Relaxed crystal structures

MoNi2ZnP3 (P4/nmm), relaxed in r2SCAN+rVV10:
{"group": "P4/nmm", "origin": 2, "cell": {"a": 3.65, "c": 13.447}, "sites": [["Mo", "2c", 0.25, 0.25, 0.1238], ["Ni", "4f", 0.75, 0.25, 0.297], ["Zn", "2c", 0.25, 0.25, 0.572], ["P", "2a", 0.75, 0.25, 0], ["P", "2c", 0.25, 0.25, 0.3973], ["P", "2c", 0.25, 0.25, 0.805]]}

MoNi2ZnP3 (R3m), relaxed in r2SCAN+rVV10:
{"group": "R3m", "cell": {"a": 3.446, "c": 27.404}, "sites": [["Mo", "3a", 0, 0, 0], ["Ni", "3a", 0, 0, 0.0989], ["Ni", "3a", 0, 0, 0.9036], ["Zn", "3a", 0, 0, 0.1879], ["P", "3a", 0, 0, 0.3866], ["P", "3a", 0, 0, 0.8074], ["P", "3a", 0, 0, 0.2767]]}

MoNi2ZnP3 (Pm), relaxed in r2SCAN+rVV10:
{"group": "Pm", "cell": {"a": 5.788, "b": 3.331, "c": 48.776, "beta": 88.88}, "sites": [["Mo", "1a", 0.034, 0, 0.1356], ["Mo", "1b", 0.5346, 0.5, 0.1356], ["Mo", "1a", 0.0157, 0, 0.2491], ["Mo", "1b", 0.5157, 0.5, 0.2491], ["Mo", "1a", -0.0035, 0, 0.3627], ["Mo", "1b", 0.4965, 0.5, 0.3627], ["Mo", "1a", -0.0218, 0, 0.4763], ["Mo", "1b", 0.4781, 0.5, 0.4763], ["Mo", "1a", -0.0405, 0, 0.5898], ["Mo", "1b", 0.459, 0.5, 0.5899], ["Ni", "1a", 0.0535, 0, 0.0297], ["Ni", "1b", 0.5487, 0.5, 0.0268], ["Ni", "1a", 0.0436, 0, 0.0797], ["Ni", "1b", 0.5448, 0.5, 0.0789], ["Ni", "1a", 0.0251, 0, 0.1923], ["Ni", "1b", 0.5248, 0.5, 0.1923], ["Ni", "1a", 0.0061, 0, 0.3059], ["Ni", "1b", 0.5061, 0.5, 0.3059], ["Ni", "1a", -0.0126, 0, 0.4195], ["Ni", "1b", 0.4874, 0.5, 0.4195], ["Ni", "1a", -0.0315, 0, 0.5331], ["Ni", "1b", 0.4688, 0.5, 0.5331], ["Ni", "1a", -0.0487, 0, 0.6463], ["Ni", "1b", 0.4489, 0.5, 0.646], ["Ni", "1a", -0.0624, 0, 0.6977], ["Ni", "1b", 0.445, 0.5, 0.6965], ["Ni", "1a", -0.0626, 0, 0.7495], ["Ni", "1b", 0.4281, 0.5, 0.7465], ["Ni", "1b", 0.4326, 0.5, 0.796], ["Ni", "1a", 1.0537, 0, 0.9802], ["Zn", "1a", 0.6589, 0, 0.8248], ["Zn", "1b", 0.3668, 0.5, 0.848], ["Zn", "1b", 1.0094, 0.5, 0.8195], ["Zn", "1a", 0.0162, 0, 0.8594], ["Zn", "1a", 0.5822, 0, 0.8786], ["Zn", "1b", 0.4698, 0.5, 0.9171], ["Zn", "1b", 0.9016, 0.5, 0.8977], ["Zn", "1a", 0.1188, 0, 0.9282], ["Zn", "1b", 0.8266, 0.5, 0.9516], ["Zn", "1a", 0.475, 0, 0.9571], ["P", "1a", 0.3834, 0, 1.0043], ["P", "1b", 0.8877, 0.5, 0.0028], ["P", "1a", 0.712, 0, 0.0525], ["P", "1b", 0.217, 0.5, 0.053], ["P", "1a", 0.374, 0, 0.1041], ["P", "1b", 0.8715, 0.5, 0.104], ["P", "1a", 0.362, 0, 0.1668], ["P", "1b", 0.8625, 0.5, 0.1669], ["P", "1a", 0.6877, 0, 0.2177], ["P", "1b", 0.1878, 0.5, 0.2177], ["P", "1a", 0.6774, 0, 0.2805], ["P", "1b", 0.1773, 0.5, 0.2805], ["P", "1a", 0.3349, 0, 0.3313], ["P", "1b", 0.8349, 0.5, 0.3313], ["P", "1a", 0.3245, 0, 0.3941], ["P", "1b", 0.8245, 0.5, 0.3941], ["P", "1a", 0.6502, 0, 0.4449], ["P", "1b", 0.1502, 0.5, 0.4449], ["P", "1a", 0.6398, 0, 0.5077], ["P", "1b", 0.1398, 0.5, 0.5077], ["P", "1a", 0.2976, 0, 0.5585], ["P", "1b", 0.7975, 0.5, 0.5586], ["P", "1a", 0.2866, 0, 0.6214], ["P", "1b", 0.7875, 0.5, 0.6215], ["P", "1a", 0.6141, 0, 0.672], ["P", "1b", 0.1114, 0.5, 0.6728], ["P", "1a", 0.2683, 0, 0.7222], ["P", "1b", -0.2283, 0.5, 0.7234], ["P", "1a", 0.5971, 0, 0.7734], ["P", "1b", 0.1007, 0.5, 0.7724]]}

NiZnP (F-43m), relaxed in r2SCAN+rVV10:
{"group": "F-43m", "cell": {"a": 5.444}, "sites": [["P", "4a", 0, 0, 0], ["Ni", "4c", 0.25, 0.25, 0.25], ["Zn", "4d", 0.75, 0.75, 0.75]]}

NiZnP (Pnma), relaxed in r2SCAN+rVV10:
{"group": "Pnma", "cell": {"a": 6.539, "b": 3.885, "c": 6.055}, "sites": [["Zn", "4c", -0.0265, 0.25, 0.6735], ["Ni", "4c", 0.1098, 0.25, 0.0595], ["P", "4c", 0.7583, 0.25, 0.0921]]}

MoNi2P3 (P-6m2), relaxed in r2SCAN+rVV10:
{"group": "P-6m2", "cell": {"a": 3.356, "c": 7.961}, "sites": [["Mo", "1a", 0, 0, 0], ["Ni", "2g", 0, 0, 0.3438], ["P", "2h", "1/3", "2/3", 0.1922], ["P", "1f", "2/3", "1/3", 0.5]]}

MoNi2ZnP3 (P21/m), relaxed in r2SCAN+rVV10:
{"group": "P2_1/m", "cell": {"a": 5.741, "b": 3.313, "c": 20.061, "beta": 95.39}, "sites": [["Mo", "2e", 0.2957, 0.25, 0.1392], ["Mo", "2e", 0.796, 0.75, 0.1401], ["Ni", "2e", 0.2505, 0.25, -0.0007], ["Ni", "2e", 0.338, 0.25, 0.2751], ["Ni", "2e", 0.8462, 0.75, 0.2818], ["Ni", "2e", 0.3894, 0.25, 0.3975], ["Zn", "2e", 0.9874, 0.25, 0.4538], ["Zn", "2e", 0.6315, 0.75, 0.4713], ["P", "2e", 0.6033, 0.25, 0.0626], ["P", "2e", 0.1042, 0.75, 0.062], ["P", "2e", 0.6567, 0.25, 0.2181], ["P", "2e", 0.1534, 0.75, 0.2172], ["P", "2e", 0.0316, 0.25, 0.3402], ["P", "2e", 0.5348, 0.75, 0.3439]]}

MoNi3P5 (Pmn21), relaxed in r2SCAN+rVV10:
{"group": "Pmn2_1", "cell": {"a": 3.391, "b": 12.325, "c": 5.666}, "sites": [["Mo", "2a", 0, 0.0026, 0], ["Ni", "2a", 0, 0.2348, 0.018], ["Ni", "2a", 0, 0.5824, 0.022], ["Ni", "2a", 0, 0.783, 0.9872], ["P", "2a", 0, 0.1221, 0.3361], ["P", "2a", 0, 0.3121, 0.6646], ["P", "2a", 0, 0.5214, 0.4002], ["P", "2a", 0, 0.6623, 0.6526], ["P", "2a", 0, 0.8715, 0.3393]]}

MoNi2ZnP3 (P3), relaxed in r2SCAN+rVV10:
{"group": "P3", "cell": {"a": 5.767, "c": 29.32}, "sites": [["Mo", "1a", 0, 0, 0.1323], ["Mo", "1b", "1/3", "2/3", 0.1325], ["Mo", "1c", "2/3", "1/3", 0.1321], ["Mo", "1a", 0, 0, 0.3217], ["Mo", "1b", "1/3", "2/3", 0.3217], ["Mo", "1c", "2/3", "1/3", 0.3217], ["Mo", "1a", 0, 0, 0.5105], ["Mo", "1b", "1/3", "2/3", 0.5106], ["Mo", "1c", "2/3", "1/3", 0.5106], ["Ni", "1a", 0, 0, 0.0401], ["Ni", "1b", "1/3", "2/3", 0.0384], ["Ni", "1c", "2/3", "1/3", 0.0378], ["Ni", "1a", 0, 0, 0.227], ["Ni", "1b", "1/3", "2/3", 0.2271], ["Ni", "1c", "2/3", "1/3", 0.2269], ["Ni", "1a", 0, 0, 0.4161], ["Ni", "1b", "1/3", "2/3", 0.4162], ["Ni", "1c", "2/3", "1/3", 0.4162], ["Ni", "1a", 0, 0, 0.6041], ["Ni", "1b", "1/3", "2/3", 0.6047], ["Ni", "1c", "2/3", "1/3", 0.6049], ["Ni", "1a", 0, 0, 0.6877], ["Ni", "1b", "1/3", "2/3", 0.6899], ["Ni", "1c", "2/3", "1/3", 0.69], ["Ni", "1a", 0, 0, 0.7723], ["Ni", "1b", "1/3", "2/3", 0.8655], ["Ni", "1a", 0, 0, 0.9562], ["Zn", "3d", 0.569, -0.0071, 0.8069], ["Zn", "3d", 0.2774, 0.0527, 0.8667], ["Zn", "3d", 0.5766, -0.0242, 0.9273], ["P", "3d", 0.3443, 0.0015, -0.0062], ["P", "3d", 0.6658, -0.0003, 0.079], ["P", "3d", 0.6668, 0, 0.1845], ["P", "3d", 0.3335, 0.0001, 0.2693], ["P", "3d", 0.3333, 0, 0.3738], ["P", "3d", 0.6667, -0.0001, 0.4587], ["P", "3d", 0.6667, 0.0003, 0.5631], ["P", "3d", 0.3343, -0.0006, 0.6485], ["P", "3d", 0.666, 0.0013, 0.7295]]}

MoNi2ZnP3 (Pm), relaxed in r2SCAN+rVV10:
{"group": "Pm", "cell": {"a": 5.721, "b": 3.333, "c": 49.221, "beta": 90.66}, "sites": [["Mo", "1a", 0.99, 0, 0.1274], ["Mo", "1b", 0.4926, 0.5, 0.128], ["Mo", "1a", 1.0009, 0, 0.2407], ["Mo", "1b", 0.5013, 0.5, 0.2407], ["Mo", "1a", 1.0133, 0, 0.3537], ["Mo", "1b", 0.5137, 0.5, 0.3537], ["Mo", "1a", 1.0235, 0, 0.4666], ["Mo", "1b", 0.5233, 0.5, 0.4667], ["Mo", "1a", 1.038, 0, 0.5796], ["Mo", "1b", 0.5337, 0.5, 0.5798], ["Ni", "1b", 0.5093, 0.5, 0.0237], ["Ni", "1a", 0.007, 0, 0.0685], ["Ni", "1b", 0.4732, 0.5, 0.0732], ["Ni", "1a", 0.9958, 0, 0.184], ["Ni", "1b", 0.4966, 0.5, 0.1843], ["Ni", "1a", 1.0074, 0, 0.2972], ["Ni", "1b", 0.5072, 0.5, 0.2972], ["Ni", "1a", 1.0185, 0, 0.4102], ["Ni", "1b", 0.5185, 0.5, 0.4102], ["Ni", "1a", 1.0296, 0, 0.5232], ["Ni", "1b", 0.5297, 0.5, 0.5232], ["Ni", "1a", 1.0296, 0, 0.6349], ["Ni", "1b", 0.5507, 0.5, 0.6368], ["Ni", "1a", 1.0664, 0, 0.6847], ["Ni", "1b", 0.5146, 0.5, 0.6898], ["Ni", "1a", 1.0125, 0, 0.7342], ["Ni", "1b", 0.5122, 0.5, 0.7779], ["Ni", "1b", 0.8592, 0.5, 0.8411], ["Ni", "1a", 0.6517, 0, 0.9177], ["Ni", "1a", 0.0053, 0, 0.9801], ["Zn", "1b", 1.0866, 0.5, 0.8027], ["Zn", "1a", 0.7162, 0, 0.8083], ["Zn", "1b", 0.4269, 0.5, 0.833], ["Zn", "1a", 0.1417, 0, 0.8587], ["Zn", "1a", 0.6183, 0, 0.8668], ["Zn", "1b", 0.8925, 0.5, 0.8918], ["Zn", "1b", 0.3692, 0.5, 0.8999], ["Zn", "1a", 0.0838, 0, 0.9255], ["Zn", "1b", 0.7949, 0.5, 0.9503], ["Zn", "1a", 0.4227, 0, 0.956], ["P", "1a", 0.3458, 0, 1.0011], ["P", "1b", 0.877, 0.5, 0.0046], ["P", "1a", 0.657, 0, 0.0491], ["P", "1b", 0.1383, 0.5, 0.0412], ["P", "1a", 0.321, 0, 0.097], ["P", "1b", 0.8254, 0.5, 0.0954], ["P", "1a", 0.3288, 0, 0.1589], ["P", "1b", 0.8285, 0.5, 0.1587], ["P", "1a", 0.6641, 0, 0.2094], ["P", "1b", 0.1639, 0.5, 0.2094], ["P", "1a", 0.6701, 0, 0.2719], ["P", "1b", 0.1701, 0.5, 0.2719], ["P", "1a", 0.3444, 0, 0.3225], ["P", "1b", 0.8445, 0.5, 0.3224], ["P", "1a", 0.3506, 0, 0.3849], ["P", "1b", 0.8506, 0.5, 0.3849], ["P", "1a", 0.6863, 0, 0.4355], ["P", "1b", 0.1862, 0.5, 0.4354], ["P", "1a", 0.6925, 0, 0.4979], ["P", "1b", 0.1925, 0.5, 0.4979], ["P", "1a", 0.3671, 0, 0.5485], ["P", "1b", 0.8667, 0.5, 0.5486], ["P", "1a", 0.375, 0, 0.6118], ["P", "1b", 0.8705, 0.5, 0.6104], ["P", "1a", 0.7043, 0, 0.6641], ["P", "1b", 0.2103, 0.5, 0.66], ["P", "1a", 0.3863, 0, 0.7168], ["P", "1b", 0.8715, 0.5, 0.7074], ["P", "1a", 0.6441, 0, 0.7537], ["P", "1b", 0.1668, 0.5, 0.7578]]}

MoNi2ZnP3 (Pm), relaxed in r2SCAN+rVV10:
{"group": "Pm", "cell": {"a": 5.782, "b": 3.242, "c": 10.515, "beta": 77.23}, "sites": [["Mo", "1a", 0.949, 0, 0.152], ["Mo", "1b", 0.4455, 0.5, 0.1472], ["Ni", "1a", 0.8422, 0, 0.4278], ["Ni", "1b", 0.339, 0.5, 0.4138], ["Ni", "1b", 0.2555, 0.5, 0.6574], ["Ni", "1a", 0.0503, 0, 0.8832], ["Zn", "1b", 0.826, 0.5, 0.7701], ["Zn", "1a", 0.4808, 0, 0.7704], ["P", "1a", 0.3421, 0, -0.0034], ["P", "1b", 0.8385, 0.5, -0.0022], ["P", "1a", 0.215, 0, 0.2987], ["P", "1b", 0.7206, 0.5, 0.299], ["P", "1a", 0.4618, 0, 0.5431], ["P", "1b", 0.9647, 0.5, 0.5429]]}

MoNi2ZnP3 (P21/m), relaxed in r2SCAN+rVV10:
{"group": "P2_1/m", "cell": {"a": 7.056, "b": 3.299, "c": 8.594, "beta": 106.65}, "sites": [["Mo", "2e", 0.0034, 0.25, 0.3593], ["Ni", "2e", 0.4029, 0.25, 0.4002], ["Ni", "2e", 0.8598, 0.25, 0.0341], ["Zn", "2e", 0.5409, 0.25, 0.8052], ["P", "2e", 0.1931, 0.25, 0.1511], ["P", "2e", 0.2233, 0.25, 0.8166], ["P", "2e", 0.74, 0.25, 0.4891]]}

MoNiP2 (P-3m1), relaxed in r2SCAN+rVV10:
{"group": "P-3m1", "cell": {"a": 3.326, "c": 5.546}, "sites": [["Mo", "1a", 0, 0, 0], ["Ni", "1b", 0, 0, 0.5], ["P", "2d", "1/3", "2/3", 0.2812]]}
